Relaxed structures: amorphous Si66Al17Y17 oxynitride with 32% N

A learned potential made each cell by melting and quenching, and DFT then relaxed it at 0 K.

A cell of the glass, with its volume free (Al7N20O43Si26Y7), relaxed in r2SCAN+rVV10:
103
Lattice="10.8197 0 0 0 10.8197 0 0 0 10.8197" pbc="T T T"
Al 8.378 10.288 0.024
Y 6.699 2.509 0.11
O 10.764 7.389 0.147
Al 4.509 7.418 0.196
Y 3.164 2.903 0.509
Si 7.258 5.923 0.473
O 1.493 1.639 0.569
O 2.499 7.477 0.598
O 4.698 9.194 0.639
Si 0.45 0.44 0.838
N 1.267 9.771 0.827
N 4.649 1.095 0.928
N 7.551 4.421 1.218
N 8.052 7.226 1.3
O 3.379 4.956 1.368
Y 1.121 5.72 1.536
O 8.416 10.187 1.747
O 9.771 3.103 1.966
Y 2.929 9.133 2.236
Si 8.816 4.385 2.334
N 4.639 7.316 2.378
O 9.908 5.632 2.477
N 0.1 0.762 2.615
Si 4.794 1.11 2.616
Si 3.789 5.848 2.672
O 4.064 2.598 2.999
Si 7.426 10.492 2.95
Si 10.718 2.382 3.075
N 6.388 0.949 3.157
O 6.738 9.021 3.17
O 2.327 6.216 3.282
Y 8.883 7.43 3.324
N 10.622 8.898 3.267
O 3.752 0.083 3.401
O 1.132 3.363 3.522
Si 5.779 7.77 3.513
O 4.883 5.014 3.554
Si 10.187 10.493 3.721
O 8.342 4.264 3.929
Si 4.524 3.607 4.236
O 8.576 10.686 4.169
O 6.849 6.8 4.319
O 9.82 2.241 4.456
Si 0.762 8.731 4.644
N 2.442 8.803 4.571
O 5.185 8.362 5.04
O 5.545 2.844 5.121
Si 9.111 3.532 5.179
Al 1.394 3.907 5.229
O 3.262 4.144 5.22
Y 2.563 0.332 5.266
N 0.267 10.391 5.308
O 0.038 7.512 5.445
Y 6.968 1.342 5.524
O 10.413 4.43 5.663
Si 3.625 8.348 5.704
O 8.332 8.352 5.821
Al 6.723 7.632 5.94
O 1.495 2.342 6.142
O 3.697 6.821 6.248
N 8.264 3.017 6.451
N 1.592 5.26 6.598
Si 3.248 5.28 6.574
Si 9.707 7.892 6.57
O 5.937 10.727 6.7
N 3.545 9.569 6.88
Si 10.745 10.559 7.038
Si 10.818 5.331 7.073
N 9.498 6.403 7.263
N 3.735 1.597 7.38
O 10.392 9.038 7.473
Si 4.598 0.026 7.577
O 1.364 0.347 7.624
Si 2.038 1.872 7.627
O 6.567 6.944 7.552
O 9.548 0.596 7.701
O 6.111 2.418 7.659
N 4.357 4.693 7.708
Si 7.565 3.143 7.946
Si 4.653 3.017 8.106
Al 8.033 6.092 8.27
O 7.132 4.634 8.43
O 10.731 4.691 8.559
O 2.239 3.102 8.731
Al 5.275 6.079 8.704
Al 3.322 8.925 8.67
O 0.111 2.256 8.941
O 4.144 7.444 9.149
Si 9.576 1.404 9.191
O 1.681 8.613 9.153
N 4.404 10.386 9.186
N 8.212 2.358 9.289
Si 0.795 3.639 9.38
O 4.813 2.976 9.754
O 8.511 6.203 9.966
O 8.733 8.833 9.971
N 5.798 6.173 10.508
O 6.743 0.119 10.565
N 9.863 0.525 10.605
Si 1.283 8.423 10.686
Si 5.109 10.607 10.706
O 1.169 4.216 10.803
Si 9.092 7.532 10.812

A cell of the glass, with its volume free (Al6N19O41Si25Y7), relaxed in r2SCAN+rVV10:
98
Lattice="10.7554 0 0 0 10.7554 0 0 0 10.7554" pbc="T T T"
Al 2.778 2.308 0.04
Si 9.723 6.839 0.137
Si 7.036 7.983 0.087
O 3.509 3.81 0.21
Si 5.464 1.152 0.478
N 2.89 8.795 0.503
O 3.012 6.236 0.615
O 6.333 6.605 0.67
Si 1.875 7.405 0.839
Y 1.304 10.66 0.872
Y 8.67 2.528 0.999
N 6.133 2.579 0.998
Si 3.3 4.827 1.418
O 2.315 1.788 1.711
O 9.347 7.003 1.715
N 7.337 8.82 1.668
O 8.222 0.659 1.837
N 5.313 0.036 1.912
Al 3.989 9.164 1.996
O 10.586 2.537 2.072
Si 5.792 6.425 2.185
Si 5.952 3.536 2.307
N 4.919 4.939 2.282
O 0.113 9.657 2.276
Si 7.116 10.391 2.271
N 1.947 4.417 2.388
N 1.37 7.235 2.447
Si 1.333 2.83 2.526
Si 8.27 7.776 2.632
O 4.876 7.717 2.728
O 7.55 3.924 2.81
Si 1.109 8.75 3.146
N 2.604 9.642 3.135
N 7.21 6.483 3.248
O 9.937 5.106 3.34
Al 0.915 5.691 3.282
Si 5.317 0.882 3.486
O 5.631 2.519 3.634
Si 8.335 5.16 3.652
O 6.716 0.078 3.886
O 8.823 8.45 3.937
O 1.526 2.431 4.15
N 3.997 0.719 4.47
O 0.707 8.51 4.729
Si 3.023 10.061 4.721
O 1.197 5.674 5.049
Si 2.702 1.73 5.072
Y 5.463 7.532 5.131
N 8.313 4.83 5.306
Al 9.808 8.534 5.326
O 3.572 8.715 5.44
O 9.421 2.121 5.52
Y 7.149 2.829 5.53
Y 10.718 3.929 5.627
N 1.971 0.28 5.74
O 3.449 2.95 5.842
O 6.402 9.167 6.004
N 9.143 9.96 6.203
O 4.316 6.246 6.318
O 9.475 7.215 6.448
Y 2.038 7.316 6.352
Si 9.393 0.868 6.524
Si 7.504 10.071 6.645
Si 8.638 5.834 6.655
O 7.636 0.99 6.779
O 1.208 2.989 7.067
O 6.296 3.697 7.172
Si 1.311 10.571 7.243
Si 2.748 3.324 7.285
O 0.836 9.005 7.335
O 7.22 6.164 7.378
O 9.631 4.855 7.553
N 10.639 0.737 7.717
O 2.835 4.842 7.79
Si 3.967 6.028 7.928
Si 6.552 4.873 8.25
O 5.076 10.746 8.172
O 3.556 2.335 8.294
O 7.536 9.752 8.289
N 3.194 7.414 8.415
O 2.471 10.682 8.393
Y 9.747 9.109 8.686
Si 3.785 0.806 8.772
O 5.18 5.485 8.834
Al 9.272 4.257 9.224
Si 6.197 10.099 9.181
Si 10.618 1.394 9.359
O 7.552 4.498 9.418
N 9.474 2.523 9.65
Al 3.918 8.191 9.818
O 1.325 1.772 10.009
N 5.71 8.703 9.988
N 8.544 7.76 10.064
O 10.409 10.653 10.122
O 6.618 0.474 10.261
N 3.969 0.954 10.442
O 9.889 5.289 10.508
O 0.501 7.518 10.625

A cell of the glass, with its volume free (Al7N19O41Si25Y6), relaxed in r2SCAN+rVV10:
98
Lattice="10.7235 0 0 0 10.7235 0 0 0 10.7235" pbc="T T T"
O 5.82 10.694 0.329
O 7.989 5.549 0.513
Al 1.363 1.253 0.564
N 9.892 3.597 1.153
Si 5.79 4.113 1.185
Si 2.691 3.815 1.276
O 8.258 10.023 1.251
O 2.543 2.199 1.436
O 6.623 2.762 1.397
Si 5.08 7.158 1.542
Al 0.89 9.412 1.499
Y 4.705 1.278 1.638
N 0.177 0.401 1.653
Y 8.953 1.616 1.746
O 4.306 3.696 1.747
N 3.429 6.945 1.999
N 6.058 5.668 2.155
Al 8.01 6.146 2.273
O 5.28 8.582 2.329
N 1.661 4.632 2.405
Si 10.655 4.337 2.457
Si 8.818 9.09 2.51
O 7.85 7.821 2.569
N 10.438 8.457 2.555
O 2.247 9.537 2.688
N 9.746 5.738 2.88
Si 2.658 5.866 3.027
Al 3.649 8.583 2.995
Si 10.51 7.086 3.546
O 4.822 0.871 3.7
O 7.92 1.745 3.674
O 10.398 3.232 3.655
Si 5.59 5.315 3.824
O 8.89 10.061 3.822
O 5.958 3.731 3.873
O 1.465 6.782 3.935
Y 0.621 10.464 4.094
N 3.905 5.385 4.154
Si 7.131 2.859 4.508
O 6.494 6.288 4.687
O 3.851 8.182 4.714
O 1.91 1.11 4.811
O 9.843 7.452 5.002
Si 9.772 3.544 5.12
O 8.197 3.913 5.111
Si 5.17 0.851 5.269
Al 2.399 7.509 5.379
Y 8.176 0.172 5.643
O 6.061 10.214 5.551
O 6.487 1.907 5.673
O 9.872 2.027 5.748
N 2.411 3.605 5.728
Si 3.635 4.712 5.715
Y 5.851 8.061 5.701
O 1.574 8.961 5.767
O 10.451 4.747 5.925
Si 2.496 1.935 6.037
O 2.584 6.035 6.342
N 4.096 1.438 6.419
O 4.956 4.293 6.528
Al 1.289 4.717 6.612
Si 9.513 7.675 6.563
N 10.354 10.425 6.574
N 8.013 8.316 6.829
Si 10.522 1.307 7.12
Si 0.712 9.241 7.151
N 1.367 1.887 7.413
Al 5.008 2.707 7.493
N 0.09 7.691 7.588
N 5.562 8.13 7.954
O 9.206 1.606 8.071
O 6.569 2.288 8.301
O 1.298 4.451 8.322
Si 7.213 8.15 8.343
O 1.672 9.818 8.327
Si 1.911 2.92 8.72
N 3.66 3.132 8.752
O 3.955 6.049 8.782
O 7.55 6.609 8.927
Si 8.002 2.21 9.005
Si 4.652 7.505 9.194
O 7.622 9.308 9.446
O 8.525 3.663 9.529
Si 4.027 4.577 9.592
Y 1.421 6.381 9.596
O 3.334 8.335 9.616
Si 2.205 9.475 9.805
O 1.074 2.331 9.961
O 10.3 5.706 10.158
Si 6.728 5.967 10.165
O 8.049 1.117 10.269
N 5.679 4.594 10.251
Si 9.337 4.548 10.627
N 5.62 7.226 10.634
Si 7.312 10.372 10.638
O 2.569 0.022 10.7
N 2.733 4.785 10.658
O 1.103 8.595 10.656

A cell of the glass, with its volume free (Al6N20O40Si26Y6), relaxed in r2SCAN+rVV10:
98
Lattice="10.7021 0 0 0 10.7021 0 0 0 10.7021" pbc="T T T"
N 2.968 1.613 0.168
O 7.021 6.88 0.232
Si 3.286 10.66 0.244
Si 5.367 6.705 0.296
O 1.915 3.94 0.423
N 7.879 4.123 0.581
N 8.216 1.223 0.719
Y 0.855 9.099 0.796
N 0.191 1.787 0.982
Si 1.822 2.419 1.036
Al 7.408 10.265 1.024
Si 9.292 5.016 1.12
N 8.687 8.874 1.205
N 2.798 9.886 1.655
O 4.846 6.979 1.823
N 9.962 3.959 2.334
O 3.674 4.411 2.309
N 9.08 6.263 2.33
O 6.179 10.363 2.336
O 5.301 2.148 2.526
Si 0.015 2.427 2.58
Si 9.184 8.023 2.593
O 1.656 2.516 2.714
O 0.114 8.248 2.653
Y 7.782 2.884 2.947
Al 3.772 6.049 2.877
Si 4.602 3.498 3.222
O 2.541 7.209 3.176
O 6.051 4.364 3.319
Y 3.97 8.946 3.26
Si 5.771 0.801 3.419
O 9.78 1.612 3.605
Si 9.514 5.122 3.62
N 8.632 8.757 4.064
O 4.441 0.352 4.251
O 8.362 4.283 4.364
O 4.642 6.18 4.412
O 7.209 6.595 4.416
N 6.983 1.351 4.469
Si 6.09 5.477 4.55
Y 1.007 7.602 4.58
N 10.641 5.615 4.707
N 4.006 3.264 4.783
Si 7.444 8.058 5.003
Y 9.19 0.105 5.142
O 5.958 8.916 5.145
O 0.446 9.882 5.072
O 2.811 9.034 5.285
Al 3.946 1.555 5.436
O 2.289 0.996 5.837
O 1.025 3.354 5.861
O 6.155 4.661 5.946
Si 1.793 10.077 5.93
Si 0.401 4.856 6.109
Si 6.764 1.637 6.183
Si 4.827 3.771 6.215
O 1.706 5.834 6.444
O 7.077 0.093 6.711
N 5.23 2.155 6.729
O 8.088 2.389 6.699
N 7.604 8.184 6.73
Si 6.347 9.338 6.73
Si 1.443 2.136 6.854
O 9.963 6.914 7.143
N 10.673 1.418 7.322
O 4.005 4.728 7.297
O 9.603 9.691 7.366
O 10.13 4.44 7.492
O 1.45 9.925 7.515
Al 9.429 2.762 7.688
Si 2.773 5.753 7.652
Si 9.049 8.161 7.657
O 2.545 2.446 7.931
O 5.245 9.372 7.89
O 3.005 7.287 8.117
Si 0.069 10.588 8.143
Al 9.34 5.856 8.575
O 7.786 5.048 8.788
O 2.107 4.992 8.903
N 9.01 7.614 9.26
O 9.153 2.372 9.46
Y 3.75 3.281 9.535
Si 5.462 9.37 9.539
Si 3.014 7.942 9.622
O 6.434 2.936 9.678
O 2.501 9.493 9.822
N 10.509 10.562 9.793
Si 6.742 4.667 9.971
N 4.643 7.959 10.084
N 7.024 9.477 10.08
O 4.751 10.668 10.203
N 5.177 5.168 10.293
Al 1.33 5.399 10.407
O 10.226 5.363 10.446
Si 7.801 2.573 10.484
Si 8.003 8.15 10.482
Si 9.818 1.136 10.588
O 1.905 7.101 10.569

A cell of the glass, with its volume free (Al7N20O43Si26Y7), relaxed in r2SCAN+rVV10:
103
Lattice="10.7692 0 0 0 10.7692 0 0 0 10.7692" pbc="T T T"
Al 10.467 3.163 0.04
Si 8.599 1.121 0.146
O 6.652 5.894 0.192
O 7.1 1.742 0.45
O 8.255 10.249 0.426
O 5.475 10.411 0.532
O 4.683 7.317 0.595
Si 0.343 6.116 0.668
O 2.756 9.025 0.722
O 0.763 0.093 0.948
N 0.561 4.495 0.935
N 9.566 2.056 1.097
O 3.023 3.268 1.243
O 1.709 6.778 1.188
Si 6.845 10.082 1.265
Si 5.713 6.291 1.524
O 9.808 6.905 1.464
O 6.921 8.508 1.658
Al 4.716 3.431 1.757
Si 1.685 3.785 2.062
Si 2.116 8.056 2.06
N 4.592 5.196 2.219
O 0.983 2.455 2.538
Si 0.788 10.48 2.515
N 0.671 8.756 2.644
O 6.95 0.083 2.661
N 6.764 6.373 2.902
O 2.361 10.708 2.864
Al 10.037 2.3 2.954
Si 10.115 7.65 3.007
N 5.73 2.673 3.05
O 3.204 7.464 3.091
Si 7.227 7.936 3.279
O 10.475 0.485 3.408
N 2.061 4.842 3.373
Si 3.484 5.812 3.402
Si 6.822 1.513 3.454
N 8.794 8.487 3.603
O 8.356 1.972 3.685
O 10.669 6.398 3.859
Y 6.235 4.536 4.273
O 4.479 10.593 4.265
Si 2.907 0.088 4.367
N 10.355 3.681 4.456
Si 0.679 5.058 4.465
N 6.113 8.465 4.596
Y 8.966 10.56 4.77
N 4.334 5.81 4.893
O 6.74 0.561 4.981
O 2.573 1.518 4.975
Si 5.678 10.032 5.143
O 2.284 9.574 5.18
Si 5.236 7.137 5.474
O 1.28 5.445 5.911
Si 9.959 3.118 5.996
O 6.118 3.101 6.14
O 6.575 6.245 6.083
O 9.199 1.651 6.251
N 10.518 9.77 6.351
Si 1.411 9.562 6.532
Al 2.2 1.899 6.595
O 8.764 7.549 6.575
O 8.901 4.141 6.786
N 4.376 7.758 6.77
O 5.47 10.164 6.794
N 0.575 2.78 7.037
O 8.162 10.113 7.023
Si 9.294 8.957 7.193
O 1.858 0.24 7.266
Y 7.11 1.298 7.264
Al 4.969 3.582 7.287
Y 2.763 6.181 7.26
Si 7.466 6.897 7.286
O 3.471 2.738 7.447
O 1.498 8.147 7.369
Si 5.181 8.809 7.758
Y 10.525 0.734 8.072
O 6.66 8.098 8.125
Si 8.527 4.328 8.375
O 4.803 4.954 8.379
Si 0.625 3.665 8.502
N 7.821 5.901 8.597
O 1.904 4.615 8.722
O 9.7 8.639 8.748
N 7.119 3.447 8.907
N 5.528 1.265 9.042
Al 0.875 8.068 9.065
N 9.916 4.053 9.241
O 8.807 1.143 9.293
N 4.485 9.239 9.252
Al 6.256 5.077 9.429
O 2.607 7.319 9.469
O 1.105 9.756 9.528
O 0.942 2.382 9.622
Y 3.162 2.927 9.784
Si 4.671 0.074 9.925
Si 6.321 2.411 9.992
O 10.732 6.792 9.985
N 3.17 0.713 10.326
Y 8.512 7.492 10.343
Si 3.729 8.095 10.33
Si 1.949 10.45 10.715
O 5.256 3.441 10.758

A cell of the glass, with its volume free (Al7N20O43Si26Y7), relaxed in r2SCAN+rVV10:
103
Lattice="11.0309 0 0 0 11.0309 0 0 0 11.0309" pbc="T T T"
O 2.21 5.855 0.198
N 10.764 6.906 0.235
Si 9.748 9.733 0.179
O 6.053 3.54 0.415
N 8.582 11.017 0.504
Si 3.737 5.723 0.589
O 9.791 4.359 0.698
O 6.208 8.39 0.865
Si 3.721 2.631 1.21
O 2.806 10.737 1.385
N 3.861 4.322 1.602
O 4.17 6.994 1.571
Si 10.655 7.43 1.821
N 10.076 9.056 1.767
Al 5.981 4.455 1.863
N 2.186 2.236 1.951
Si 8.463 0.364 2.102
O 4.714 1.724 2.1
Si 5.737 7.506 2.127
Si 10.12 4.661 2.26
N 6.663 6.092 2.411
O 6.949 0.657 2.47
O 1.144 7.542 2.474
Si 2.267 0.651 2.648
O 0.655 4.746 2.58
Y 3.11 8.83 2.611
Al 2.208 4.002 2.747
N 9.597 6.287 2.66
Si 5.976 1.819 3.022
O 9.423 3.423 3.117
N 6.623 3.327 3.15
Si 10.495 9.971 3.194
N 9.533 0.327 3.322
N 1.099 10.579 3.286
N 5.318 8.543 3.405
Si 8.032 6.356 3.47
O 3.277 0.554 3.955
Si 8.021 3.524 4.05
O 7.839 7.827 4.137
N 2.7 4.844 4.309
Y 1.246 6.521 4.421
O 5.573 1.26 4.543
Si 6.499 8.687 4.636
N 8.165 5.092 4.685
O 2.419 8.623 4.668
N 10.712 9.093 4.7
O 1.255 2.648 4.769
Si 1.276 9.772 4.86
O 8.154 2.141 4.963
O 7.096 10.152 5.045
Y 10.432 1.766 5.182
Si 4.059 1.074 5.266
Al 7.074 0.782 5.431
Si 2.41 3.621 5.367
N 10.434 6.487 5.739
O 1.358 11.024 5.875
N 3.657 2.541 5.965
Si 9.335 5.244 5.985
O 6.017 7.993 6.03
Si 10.426 8.119 6.147
O 10.129 3.807 6.167
O 4.133 10.963 6.392
O 0.887 8.429 6.845
O 6.61 1.304 6.984
O 2.141 4.12 6.988
O 9.273 8.645 7.117
O 8.418 5.468 7.327
Al 1.26 0.542 7.487
O 10.668 1.224 7.473
Si 5.423 7.783 7.508
Si 3.278 2.998 7.59
O 5.087 6.198 7.705
N 3.942 8.584 7.728
Si 4.016 10.255 7.87
Al 2.134 8.502 8.05
O 2.241 1.865 8.213
Y 0.229 3.51 8.217
Si 6.515 0.629 8.405
Al 8.277 8.897 8.444
O 2.315 10.381 8.395
O 6.611 8.285 8.574
O 7.865 10.678 8.598
N 4.337 3.61 8.693
Si 8.163 4.736 8.736
O 9.05 3.384 8.866
Si 5.11 5.103 8.863
N 5.133 10.861 8.936
O 6.6 4.45 8.972
N 0.223 5.318 9.427
O 1.77 7.748 9.519
Y 9.368 1.317 9.613
O 6.807 1.672 9.628
O 8.549 5.785 9.919
O 0.273 2.133 10.033
Al 5.454 2.757 10.037
O 8.816 8.857 10.156
O 4.681 5.791 10.296
Si 1.085 6.519 10.255
Y 1.829 0.82 10.543
O 10.973 10.491 10.454
Si 10.001 5.527 10.577
Y 6.621 9.829 10.571
O 3.857 2.042 10.742
